Relaxed crystal structures

Ba2LuSbO6 (Fm-3m), relaxed in HSE06:
{"group": "Fm-3m", "cell": {"a": 8.358}, "sites": [["Ba", "8c", 0.25, 0.25, 0.25], ["Lu", "4a", 0, 0, 0], ["Sb", "4b", 0.5, 0.5, 0.5], ["O", "24e", 0.2625, 0, 0]]}

Ba2LaBiO6 (I4/m), relaxed in HSE06:
{"group": "I4/m", "cell": {"a": 6.17, "c": 8.861}, "sites": [["Ba", "4d", 0, 0.5, 0.25], ["La", "2a", 0, 0, 0], ["Bi", "2b", 0, 0, 0.5], ["O", "4e", 0, 0, 0.2639], ["O", "8h", 0.3209, 0.2114, 0]]}

Ba2LaNbO6 (I4/m), relaxed in HSE06:
{"group": "I4/m", "cell": {"a": 6.061, "c": 8.73}, "sites": [["Ba", "4d", 0, 0.5, 0.25], ["La", "2a", 0, 0, 0], ["Nb", "2b", 0, 0, 0.5], ["O", "4e", 0, 0, 0.2712], ["O", "8h", 0.3257, 0.2211, 0]]}

Ba2PbTeO6 (I4/m), relaxed in HSE06:
{"group": "I4/m", "cell": {"a": 6.082, "c": 8.746}, "sites": [["Ba", "4d", 0, 0.5, 0.25], ["Pb", "2a", 0, 0, 0], ["Te", "2b", 0, 0, 0.5], ["O", "4e", 0, 0, 0.2787], ["O", "8h", 0.3356, 0.2281, 0]]}

Ba2LaO2(AsO4) (Amm2), relaxed in HSE06:
{"group": "Amm2", "cell": {"a": 7.789, "b": 6.558, "c": 6.791}, "sites": [["Ba", "4c", 0.2566, 0, 0.52], ["La", "2a", 0, 0, -0.0303], ["As", "2b", 0.5, 0, 0.0332], ["O", "4d", 0, 0.2729, 0.1837], ["O", "4c", 0.312, 0, 0.9079], ["O", "4e", 0.5, 0.2105, 0.1747]]}

Ba2YO2(AsO4) (Amm2), relaxed in HSE06:
{"group": "Amm2", "cell": {"a": 7.601, "b": 6.314, "c": 6.44}, "sites": [["Ba", "4c", 0.249, 0, 0.52], ["Y", "2a", 0, 0, 0.9934], ["As", "2b", 0.5, 0, 0.0585], ["O", "4d", 0, 0.2526, 0.2332], ["O", "4c", 0.3006, 0, 0.9403], ["O", "4e", 0.5, 0.2164, 0.2099]]}

Ba2BiO2(AsO4) (Amm2), relaxed in HSE06:
{"group": "Amm2", "cell": {"a": 7.744, "b": 6.432, "c": 7.085}, "sites": [["Ba", "4c", 0.255, 0, 0.52], ["Bi", "2a", 0, 0, 0.9622], ["As", "2b", 0.5, 0, 0.0191], ["O", "4d", 0, 0.2503, 0.149], ["O", "4c", 0.3109, 0, 0.8963], ["O", "4e", 0.5, 0.2159, 0.1527]]}

Ba2LaBiO6 (R-3), relaxed in HSE06:
{"group": "R-3", "cell": {"a": 6.238, "c": 15.028}, "sites": [["Ba", "6c", 0, 0, 0.2536], ["La", "3a", 0, 0, 0], ["Bi", "3b", 0, 0, 0.5], ["O", "18f", 0.2449, 0.3581, 0.0865]]}
